Relaxed point defects in BaTa2O6 (P-31m)

Each is one defect in a periodic cell, named by the atoms that it adds and removes. Nearby atoms may have rearranged, and its site needn't be the most stable one. Unless it was free, the lattice is the bulk crystal's, which may come from another functional.

One O vacancy (Ba8O47Ta16, charge +2), loosely relaxed in r2SCAN:
71
Lattice="-5.3513 -9.2688 0 -10.7027 0 0 0 0 -11.3571" pbc="T T T"
O -14.445 -6.607 -9.674
O -9.011 -6.425 -9.674
O -5.876 -4.721 -9.678
O -11.23 -4.544 -9.676
O -3.659 -2.84 -9.673
O -9.088 -2.667 -9.668
O -6.383 -7.548 -9.586
O -11.777 -7.331 -9.633
O -6.424 -1.937 -9.628
O -1.023 -1.715 -9.579
O -3.27 -0.001 -9.629
Ta -10.591 -6.1 -8.62
Ta -5.238 -3.167 -8.617
Ta -8.036 -7.75 -8.511
Ta -5.391 -6.227 -8.5
Ta -10.738 -3.042 -8.496
Ta -2.681 -1.52 -8.508
Ta -13.304 -7.425 -8.377
Ta -7.954 -1.84 -8.372
O -12.99 -9.267 -8.001
O -9.678 -7.422 -7.452
O -4.701 -4.668 -7.469
O -10.043 -4.604 -7.473
O -6.98 -6.465 -7.4
O -1.627 -2.808 -7.399
O -4.317 -1.856 -7.444
O -14.955 -7.38 -7.322
O -12.271 -6.27 -7.35
O -6.911 -2.984 -7.34
O -9.601 -1.89 -7.315
O -2.185 0.001 -7.348
Ba -5.442 -9.264 -5.603
Ba -8.076 -4.731 -5.573
Ba -2.735 -4.534 -5.573
Ba -5.161 -0.006 -5.598
O -8.481 -9.264 -3.976
O -11.783 -7.491 -3.957
O -6.432 -7.363 -3.971
O -9.131 -6.554 -3.981
O -11.257 -4.672 -3.965
O -5.895 -4.591 -3.97
O -3.784 -2.694 -3.99
O -11.777 -1.89 -3.963
O -6.43 -1.771 -3.951
O -8.648 0 -3.951
O -3.738 -6.446 -3.945
O -9.092 -2.818 -3.946
Ta -13.408 -7.735 -2.84
Ta -8.021 -7.709 -2.816
Ta -10.732 -6.217 -2.844
Ta -5.35 -6.144 -2.833
Ta -10.702 -3.124 -2.83
Ta -5.376 -3.049 -2.844
Ta -2.669 -1.553 -2.816
Ta -8.059 -1.534 -2.837
O -7.494 -9.267 -1.686
O -9.645 -7.443 -1.706
O -4.315 -7.412 -1.707
O -12.326 -6.507 -1.712
O -6.967 -6.466 -1.696
O -10.163 -4.671 -1.715
O -4.811 -4.599 -1.718
O -6.973 -2.766 -1.714
O -1.62 -2.805 -1.7
O -9.661 -1.865 -1.696
O -4.285 -1.835 -1.699
O -7.538 0 -1.679
Ba -5.44 -9.266 -0.097
Ba -13.377 -4.693 -0.071
Ba -8.024 -4.574 -0.071
Ba -5.341 -0.002 -0.048

One O vacancy (Ba8O47Ta16, charge -2), loosely relaxed in r2SCAN:
71
Lattice="-5.3513 -9.2688 0 -10.7027 0 0 0 0 -11.3571" pbc="T T T"
Ba -10.933 -9.244 -11.238
Ba -13.358 -4.845 -11.236
Ba -8.076 -4.432 -11.234
Ba -10.4 0 -11.218
O -11.801 -7.164 -9.79
O -14.595 -6.845 -9.809
O -9.231 -2.366 -9.818
O -6.42 -2.05 -9.767
O -11.185 -4.464 -9.68
O -6.484 -7.619 -9.59
O -9.073 -6.421 -9.634
O -5.924 -4.792 -9.644
O -3.723 -2.881 -9.629
O -1.126 -1.658 -9.596
O -3.475 -0.012 -9.549
Ta -13.347 -7.879 -8.606
Ta -7.985 -1.358 -8.603
Ta -8.126 -7.728 -8.523
Ta -5.343 -6.352 -8.51
Ta -10.766 -6.067 -8.522
Ta -5.429 -3.197 -8.519
Ta -10.672 -2.911 -8.513
Ta -2.772 -1.566 -8.534
O -12.361 -9.244 -7.547
O -4.752 -4.777 -7.451
O -10.086 -4.493 -7.458
O -14.967 -7.51 -7.389
O -9.679 -7.291 -7.36
O -6.963 -6.553 -7.374
O -12.3 -6.387 -7.421
O -6.93 -2.834 -7.393
O -1.595 -2.738 -7.389
O -9.593 -1.761 -7.385
O -4.305 -2.007 -7.348
O -2.338 -0.013 -7.315
Ba -5.474 -9.267 -5.754
Ba -8.031 -4.653 -5.751
Ba -2.701 -4.599 -5.752
Ba -5.149 -0.022 -5.733
O -11.746 -7.493 -3.976
O -3.726 -6.423 -3.969
O -11.255 -4.68 -3.963
O -5.895 -4.587 -3.954
O -9.085 -2.845 -3.971
O -6.392 -1.779 -3.959
O -8.653 -0.007 -3.995
O -8.494 -9.264 -3.892
O -6.384 -7.412 -3.911
O -9.049 -6.501 -3.933
O -3.707 -2.75 -3.931
O -11.738 -1.847 -3.907
Ta -13.397 -7.727 -2.904
Ta -10.68 -6.232 -2.85
Ta -8.045 -1.556 -2.895
Ta -5.347 -6.129 -2.818
Ta -10.707 -3.14 -2.823
Ta -5.325 -3.041 -2.829
Ta -7.982 -7.724 -2.743
Ta -2.636 -1.536 -2.739
O -7.346 -9.265 -1.66
O -9.647 -7.502 -1.711
O -4.284 -7.392 -1.73
O -12.315 -6.516 -1.746
O -6.974 -6.371 -1.696
O -10.124 -4.696 -1.72
O -4.742 -4.58 -1.718
O -12.333 -2.896 -1.699
O -6.971 -2.783 -1.743
O -9.633 -1.9 -1.719
O -4.296 -1.765 -1.697
O -7.567 -0.007 -1.739

One O vacancy (Ba8O47Ta16, charge -1, atomic moments summing to 0.7 μB), loosely relaxed in r2SCAN:
71
Lattice="-5.3513 -9.2688 0 -10.7027 0 0 0 0 -11.3571" pbc="T T T"
Ba -10.869 -9.258 -11.296
Ba -13.383 -4.794 -11.286
Ba -8.062 -4.477 -11.285
Ba -10.464 0 -11.266
O -14.559 -6.832 -9.799
O -9.204 -2.402 -9.806
O -11.801 -7.241 -9.745
O -5.899 -4.766 -9.656
O -11.213 -4.496 -9.674
O -6.438 -2.006 -9.731
O -6.48 -7.577 -9.625
O -9.089 -6.429 -9.64
O -3.743 -2.85 -9.639
O -1.126 -1.696 -9.63
O -3.437 -0.005 -9.572
Ta -13.338 -7.851 -8.577
Ta -7.984 -1.403 -8.578
Ta -8.11 -7.727 -8.529
Ta -5.348 -6.33 -8.541
Ta -10.743 -6.08 -8.516
Ta -5.396 -3.187 -8.51
Ta -10.687 -2.936 -8.542
Ta -2.756 -1.553 -8.536
O -4.748 -4.759 -7.459
O -10.079 -4.511 -7.472
O -12.534 -9.256 -7.434
O -14.956 -7.501 -7.409
O -9.666 -7.311 -7.366
O -6.947 -6.542 -7.396
O -12.29 -6.434 -7.409
O -6.924 -2.802 -7.391
O -1.586 -2.739 -7.405
O -4.296 -1.978 -7.356
O -9.594 -1.77 -7.404
O -2.289 -0.006 -7.345
Ba -5.453 -9.267 -5.723
Ba -8.028 -4.657 -5.724
Ba -2.691 -4.596 -5.723
Ba -5.189 -0.014 -5.703
O -11.755 -7.49 -3.965
O -3.725 -6.422 -3.96
O -11.257 -4.681 -3.963
O -5.9 -4.585 -3.959
O -9.083 -2.842 -3.963
O -6.404 -1.778 -3.955
O -8.653 -0.003 -3.972
O -8.495 -9.264 -3.92
O -6.386 -7.404 -3.929
O -9.06 -6.5 -3.942
O -3.715 -2.753 -3.943
O -11.74 -1.857 -3.926
Ta -13.4 -7.723 -2.881
Ta -8.05 -1.552 -2.876
Ta -7.985 -7.724 -2.77
Ta -10.687 -6.231 -2.847
Ta -5.351 -6.128 -2.824
Ta -10.707 -3.14 -2.827
Ta -5.333 -3.039 -2.835
Ta -2.638 -1.537 -2.768
O -7.356 -9.265 -1.678
O -9.643 -7.5 -1.716
O -4.293 -7.388 -1.72
O -12.312 -6.514 -1.729
O -6.977 -6.384 -1.704
O -10.129 -4.692 -1.718
O -4.762 -4.579 -1.717
O -12.334 -2.882 -1.707
O -6.966 -2.771 -1.728
O -9.643 -1.894 -1.713
O -4.292 -1.766 -1.708
O -7.569 -0.004 -1.714

One O vacancy (Ba8O47Ta16, charge +1, atomic moments summing to 0.5 μB), loosely relaxed in r2SCAN:
71
Lattice="-5.3513 -9.2688 0 -10.7027 0 0 0 0 -11.3571" pbc="T T T"
O -6.425 -7.503 -9.651
O -14.447 -6.664 -9.674
O -9.059 -6.439 -9.675
O -5.877 -4.697 -9.698
O -11.234 -4.57 -9.699
O -3.715 -2.828 -9.675
O -9.097 -2.596 -9.678
O -1.071 -1.762 -9.651
O -11.772 -7.406 -9.623
O -6.425 -1.864 -9.618
O -3.303 -0.002 -9.625
Ta -5.36 -6.238 -8.565
Ta -10.651 -6.124 -8.6
Ta -5.303 -3.142 -8.589
Ta -10.708 -3.032 -8.561
Ta -8.044 -7.738 -8.524
Ta -2.69 -1.535 -8.532
Ta -13.32 -7.635 -8.374
Ta -7.975 -1.627 -8.378
O -4.751 -4.682 -7.473
O -10.067 -4.586 -7.493
O -12.797 -9.265 -7.435
O -14.984 -7.453 -7.368
O -9.656 -7.388 -7.425
O -6.95 -6.496 -7.42
O -12.296 -6.366 -7.383
O -6.945 -2.882 -7.372
O -12.304 -2.791 -7.43
O -4.296 -1.892 -7.417
O -9.639 -1.807 -7.37
O -2.17 -0.004 -7.384
Ba -5.433 -9.262 -5.637
Ba -8.052 -4.725 -5.642
Ba -2.721 -4.542 -5.641
Ba -5.227 -0.005 -5.641
O -8.515 -9.264 -3.953
O -11.775 -7.484 -3.959
O -6.424 -7.375 -3.969
O -9.105 -6.522 -3.966
O -3.735 -6.436 -3.957
O -11.264 -4.677 -3.971
O -5.902 -4.587 -3.973
O -9.09 -2.827 -3.962
O -3.758 -2.729 -3.973
O -11.771 -1.88 -3.965
O -6.423 -1.779 -3.954
O -8.642 0.001 -3.959
Ta -13.407 -7.727 -2.853
Ta -8.059 -1.542 -2.854
Ta -8.011 -7.716 -2.806
Ta -10.715 -6.22 -2.844
Ta -5.357 -6.136 -2.843
Ta -10.709 -3.131 -2.846
Ta -5.362 -3.045 -2.842
Ta -2.658 -1.546 -2.809
O -7.411 -9.267 -1.704
O -9.643 -7.465 -1.712
O -4.311 -7.397 -1.717
O -12.319 -6.51 -1.713
O -6.975 -6.431 -1.711
O -10.153 -4.675 -1.725
O -4.803 -4.593 -1.722
O -12.33 -2.841 -1.718
O -6.97 -2.763 -1.717
O -9.66 -1.877 -1.714
O -4.285 -1.81 -1.707
O -7.555 -0.001 -1.693
Ba -15.998 -9.267 -0.029
Ba -13.401 -4.712 -0.033
Ba -8.047 -4.553 -0.031
Ba -5.399 -0.002 -0.021

One O vacancy (Ba8O47Ta16, charge +2), relaxed in HSE06:
71
Lattice="-5.3513 -9.2688 0 -10.7027 0 0 0 0 -11.3571" pbc="T T T"
O -14.445 -6.6 -9.668
O -9.015 -6.421 -9.661
O -5.879 -4.718 -9.666
O -11.233 -4.547 -9.664
O -3.666 -2.84 -9.663
O -9.092 -2.666 -9.665
O -6.386 -7.541 -9.585
O -11.779 -7.321 -9.623
O -6.426 -1.944 -9.619
O -1.027 -1.719 -9.577
O -3.269 -0.001 -9.623
Ta -10.591 -6.099 -8.61
Ta -5.239 -3.169 -8.608
Ta -8.037 -7.75 -8.513
Ta -5.391 -6.226 -8.5
Ta -10.741 -3.043 -8.498
Ta -2.681 -1.52 -8.51
Ta -13.307 -7.419 -8.378
Ta -7.956 -1.847 -8.374
O -13.007 -9.267 -8.021
O -9.673 -7.42 -7.453
O -4.704 -4.669 -7.471
O -10.046 -4.602 -7.474
O -6.976 -6.472 -7.405
O -12.275 -6.275 -7.352
O -1.626 -2.806 -7.408
O -4.313 -1.858 -7.445
O -2.182 0 -7.36
O -14.958 -7.381 -7.334
O -6.918 -2.986 -7.347
O -9.604 -1.892 -7.328
Ba -5.439 -9.264 -5.595
Ba -8.073 -4.731 -5.572
Ba -2.732 -4.533 -5.572
Ba -5.148 -0.006 -5.581
O -8.481 -9.264 -3.965
O -11.783 -7.483 -3.951
O -6.433 -7.361 -3.963
O -9.128 -6.547 -3.971
O -11.255 -4.671 -3.957
O -5.895 -4.593 -3.96
O -3.783 -2.7 -3.98
O -11.777 -1.891 -3.956
O -3.736 -6.445 -3.937
O -9.093 -2.813 -3.942
O -6.428 -1.775 -3.944
O -8.641 0.001 -3.947
Ta -13.407 -7.734 -2.841
Ta -8.021 -7.708 -2.816
Ta -10.729 -6.215 -2.842
Ta -5.348 -6.144 -2.832
Ta -10.701 -3.124 -2.832
Ta -5.375 -3.051 -2.842
Ta -2.668 -1.555 -2.817
Ta -8.056 -1.535 -2.84
O -9.643 -7.443 -1.713
O -4.312 -7.412 -1.714
O -12.321 -6.511 -1.716
O -6.964 -6.468 -1.704
O -10.162 -4.67 -1.722
O -4.811 -4.6 -1.722
O -12.32 -2.808 -1.711
O -6.972 -2.765 -1.721
O -9.658 -1.867 -1.705
O -4.282 -1.838 -1.705
O -7.541 0 -1.688
O -2.139 0.001 -1.7
Ba -5.458 -9.266 -0.113
Ba -13.373 -4.687 -0.078
Ba -8.02 -4.578 -0.077
Ba -5.342 -0.003 -0.053

One O vacancy (Ba8O47Ta16, charge +1, atomic moments summing to 0.4 μB), relaxed in HSE06:
71
Lattice="-5.3513 -9.2688 0 -10.7027 0 0 0 0 -11.3571" pbc="T T T"
O -14.452 -6.66 -9.668
O -9.062 -6.437 -9.665
O -5.879 -4.695 -9.684
O -11.237 -4.571 -9.684
O -3.719 -2.825 -9.667
O -9.103 -2.598 -9.671
O -6.427 -7.496 -9.646
O -11.776 -7.395 -9.614
O -6.427 -1.872 -9.609
O -1.072 -1.765 -9.644
O -3.3 -0.001 -9.619
Ta -5.361 -6.236 -8.56
Ta -10.649 -6.122 -8.592
Ta -5.301 -3.143 -8.583
Ta -10.711 -3.033 -8.557
Ta -8.045 -7.737 -8.526
Ta -2.691 -1.535 -8.533
Ta -13.322 -7.619 -8.373
Ta -7.976 -1.643 -8.376
O -12.806 -9.265 -7.462
O -4.753 -4.684 -7.474
O -10.072 -4.584 -7.492
O -14.981 -7.45 -7.373
O -9.652 -7.386 -7.429
O -6.948 -6.502 -7.423
O -12.292 -6.366 -7.384
O -6.945 -2.889 -7.378
O -12.303 -2.785 -7.432
O -4.292 -1.895 -7.42
O -9.635 -1.815 -7.373
O -2.174 -0.004 -7.392
Ba -5.436 -9.262 -5.634
Ba -8.052 -4.726 -5.64
Ba -2.719 -4.54 -5.639
Ba -5.226 -0.005 -5.638
O -8.512 -9.265 -3.951
O -11.778 -7.479 -3.955
O -6.424 -7.372 -3.964
O -9.105 -6.522 -3.963
O -11.261 -4.675 -3.965
O -5.901 -4.589 -3.966
O -9.09 -2.822 -3.956
O -3.759 -2.729 -3.969
O -11.77 -1.88 -3.959
O -13.994 -9.267 -3.95
O -3.733 -6.437 -3.95
O -6.423 -1.78 -3.948
Ta -13.406 -7.726 -2.852
Ta -8.057 -1.541 -2.853
Ta -8.011 -7.718 -2.811
Ta -10.713 -6.219 -2.847
Ta -5.355 -6.138 -2.844
Ta -10.707 -3.13 -2.846
Ta -5.361 -3.047 -2.845
Ta -2.658 -1.547 -2.812
O -9.641 -7.466 -1.723
O -4.309 -7.395 -1.723
O -12.315 -6.513 -1.72
O -6.972 -6.437 -1.721
O -10.152 -4.675 -1.734
O -4.803 -4.594 -1.731
O -12.328 -2.84 -1.729
O -6.968 -2.763 -1.725
O -9.656 -1.882 -1.718
O -4.282 -1.814 -1.715
O -7.557 -0.001 -1.698
O -2.064 0.001 -1.717
Ba -16.012 -9.268 -0.041
Ba -13.398 -4.706 -0.042
Ba -8.043 -4.559 -0.04
Ba -5.397 -0.002 -0.023

One O vacancy (Ba8O47Ta16), relaxed in HSE06:
71
Lattice="-5.3513 -9.2688 0 -10.7027 0 0 0 0 -11.3571" pbc="T T T"
Ba -13.4 -4.678 -11.351
Ba -8.04 -4.587 -11.35
Ba -10.631 0 -11.345
Ba -5.391 -0.003 -11.342
O -6.45 -7.45 -9.679
O -14.497 -6.696 -9.723
O -9.105 -6.475 -9.651
O -3.766 -2.783 -9.654
O -9.155 -2.553 -9.736
O -1.099 -1.814 -9.682
O -11.802 -7.4 -9.641
O -5.909 -4.659 -9.645
O -11.269 -4.608 -9.648
O -6.46 -1.877 -9.642
O -3.293 0.001 -9.627
Ta -5.354 -6.224 -8.58
Ta -10.705 -3.045 -8.577
Ta -13.365 -7.759 -8.468
Ta -8.046 -7.728 -8.535
Ta -10.706 -6.163 -8.516
Ta -5.357 -3.102 -8.5
Ta -8.022 -1.508 -8.484
Ta -2.692 -1.542 -8.546
O -4.75 -4.675 -7.464
O -10.059 -4.591 -7.492
O -14.976 -7.436 -7.403
O -9.627 -7.409 -7.399
O -6.938 -6.498 -7.43
O -12.292 -2.79 -7.442
O -4.262 -1.875 -7.389
O -9.632 -1.825 -7.409
O -2.124 -0.004 -7.426
O -12.82 -9.265 -7.321
O -12.239 -6.509 -7.343
O -6.886 -2.732 -7.333
Ba -5.366 -9.264 -5.685
Ba -8.019 -4.647 -5.689
Ba -2.687 -4.614 -5.687
Ba -5.321 -0.007 -5.676
O -6.409 -7.41 -3.956
O -11.26 -4.653 -3.96
O -5.901 -4.613 -3.96
O -9.085 -2.809 -3.956
O -3.736 -2.777 -3.955
O -11.758 -1.847 -3.953
O -13.959 -9.267 -3.945
O -8.557 -9.266 -3.944
O -11.763 -7.454 -3.946
O -9.079 -6.474 -3.949
O -3.727 -6.449 -3.947
O -6.41 -1.807 -3.941
Ta -13.387 -7.722 -2.841
Ta -8.015 -7.723 -2.823
Ta -10.698 -6.197 -2.841
Ta -5.353 -6.16 -2.84
Ta -10.707 -3.109 -2.843
Ta -5.349 -3.069 -2.838
Ta -8.039 -1.545 -2.842
Ta -2.662 -1.543 -2.824
O -9.644 -7.46 -1.728
O -4.301 -7.418 -1.725
O -12.315 -6.484 -1.719
O -6.971 -6.444 -1.723
O -10.141 -4.653 -1.729
O -4.794 -4.616 -1.724
O -12.328 -2.833 -1.731
O -6.97 -2.791 -1.724
O -9.651 -1.857 -1.723
O -4.286 -1.819 -1.721
O -7.517 -0.001 -1.702
O -2.069 0 -1.721

One O vacancy (Ba8O47Ta16, charge -1, atomic moments summing to 0.7 μB), relaxed in HSE06:
71
Lattice="-5.3513 -9.2688 0 -10.7027 0 0 0 0 -11.3571" pbc="T T T"
Ba -10.864 -9.258 -11.289
Ba -13.378 -4.784 -11.291
Ba -8.056 -4.488 -11.291
Ba -10.489 -0.001 -11.27
O -14.56 -6.816 -9.781
O -9.205 -2.419 -9.788
O -11.799 -7.248 -9.724
O -11.219 -4.504 -9.657
O -6.436 -1.996 -9.711
O -6.478 -7.562 -9.622
O -9.09 -6.431 -9.636
O -5.902 -4.756 -9.643
O -3.744 -2.842 -9.636
O -1.121 -1.704 -9.622
O -3.423 -0.004 -9.575
Ta -13.342 -7.829 -8.562
Ta -7.987 -1.425 -8.564
Ta -8.106 -7.726 -8.534
Ta -5.351 -6.321 -8.534
Ta -10.74 -6.085 -8.511
Ta -5.393 -3.183 -8.506
Ta -10.691 -2.944 -8.535
Ta -2.751 -1.552 -8.539
O -4.749 -4.755 -7.459
O -10.083 -4.516 -7.469
O -12.548 -9.258 -7.448
O -14.962 -7.489 -7.404
O -9.662 -7.32 -7.376
O -6.952 -6.542 -7.4
O -12.276 -6.43 -7.399
O -6.915 -2.813 -7.386
O -1.592 -2.74 -7.409
O -4.292 -1.971 -7.366
O -9.598 -1.786 -7.4
O -2.282 -0.005 -7.359
Ba -5.449 -9.267 -5.725
Ba -8.03 -4.653 -5.726
Ba -2.693 -4.603 -5.727
Ba -5.201 -0.013 -5.712
O -11.757 -7.482 -3.959
O -3.723 -6.426 -3.954
O -11.254 -4.676 -3.959
O -5.897 -4.59 -3.954
O -9.083 -2.833 -3.959
O -8.646 -0.001 -3.964
O -8.5 -9.265 -3.922
O -6.391 -7.401 -3.931
O -9.065 -6.499 -3.941
O -3.721 -2.753 -3.944
O -11.743 -1.857 -3.927
O -6.403 -1.782 -3.948
Ta -13.397 -7.722 -2.878
Ta -8.045 -1.55 -2.874
Ta -7.991 -7.724 -2.781
Ta -10.686 -6.225 -2.848
Ta -5.349 -6.134 -2.828
Ta -10.706 -3.134 -2.832
Ta -5.334 -3.045 -2.838
Ta -2.641 -1.539 -2.78
O -7.367 -9.267 -1.698
O -9.643 -7.496 -1.727
O -4.291 -7.389 -1.727
O -12.308 -6.513 -1.734
O -6.974 -6.399 -1.717
O -10.129 -4.686 -1.729
O -4.765 -4.585 -1.727
O -12.332 -2.874 -1.722
O -6.963 -2.772 -1.735
O -9.64 -1.894 -1.721
O -4.289 -1.776 -1.718
O -7.565 -0.003 -1.719

One O vacancy (Ba8O47Ta16, charge -2), loosely relaxed in HSE06:
71
Lattice="-5.3513 -9.2688 0 -10.7027 0 0 0 0 -11.3571" pbc="T T T"
Ba -10.955 -9.243 -11.21
Ba -13.349 -4.838 -11.24
Ba -8.066 -4.442 -11.241
Ba -10.41 -0.002 -11.201
O -11.795 -7.181 -9.764
O -14.59 -6.829 -9.785
O -9.227 -2.388 -9.794
O -11.197 -4.477 -9.658
O -6.414 -2.033 -9.745
O -6.479 -7.6 -9.591
O -9.073 -6.422 -9.631
O -5.928 -4.779 -9.63
O -3.722 -2.873 -9.629
O -1.12 -1.672 -9.593
O -3.453 -0.01 -9.56
Ta -13.354 -7.882 -8.591
Ta -7.993 -1.357 -8.592
Ta -8.121 -7.726 -8.532
Ta -5.346 -6.341 -8.503
Ta -10.764 -6.077 -8.514
Ta -5.426 -3.19 -8.516
Ta -10.677 -2.92 -8.505
Ta -2.767 -1.564 -8.541
O -12.371 -9.248 -7.544
O -4.753 -4.772 -7.453
O -10.088 -4.499 -7.457
O -14.978 -7.501 -7.387
O -9.673 -7.301 -7.372
O -6.969 -6.552 -7.382
O -12.289 -6.392 -7.414
O -6.924 -2.838 -7.395
O -1.602 -2.738 -7.396
O -4.301 -1.997 -7.363
O -9.604 -1.77 -7.383
O -2.328 -0.011 -7.335
Ba -5.47 -9.266 -5.762
Ba -8.033 -4.646 -5.758
Ba -2.701 -4.608 -5.762
Ba -5.155 -0.02 -5.747
O -11.748 -7.482 -3.968
O -3.724 -6.43 -3.962
O -11.251 -4.672 -3.957
O -9.085 -2.834 -3.967
O -6.393 -1.785 -3.953
O -8.645 -0.005 -3.983
O -8.501 -9.264 -3.903
O -6.388 -7.411 -3.917
O -9.056 -6.497 -3.935
O -5.892 -4.595 -3.95
O -3.714 -2.752 -3.936
O -11.741 -1.847 -3.912
Ta -13.392 -7.725 -2.897
Ta -8.039 -1.554 -2.89
Ta -7.99 -7.725 -2.76
Ta -10.68 -6.223 -2.85
Ta -5.346 -6.14 -2.822
Ta -10.706 -3.13 -2.828
Ta -5.326 -3.051 -2.832
Ta -2.642 -1.536 -2.757
O -7.36 -9.266 -1.684
O -9.646 -7.494 -1.722
O -4.281 -7.395 -1.732
O -12.31 -6.513 -1.747
O -6.971 -6.39 -1.708
O -10.125 -4.686 -1.727
O -4.747 -4.591 -1.726
O -12.331 -2.882 -1.714
O -6.966 -2.784 -1.746
O -9.63 -1.897 -1.724
O -4.293 -1.776 -1.71
O -7.56 -0.006 -1.742
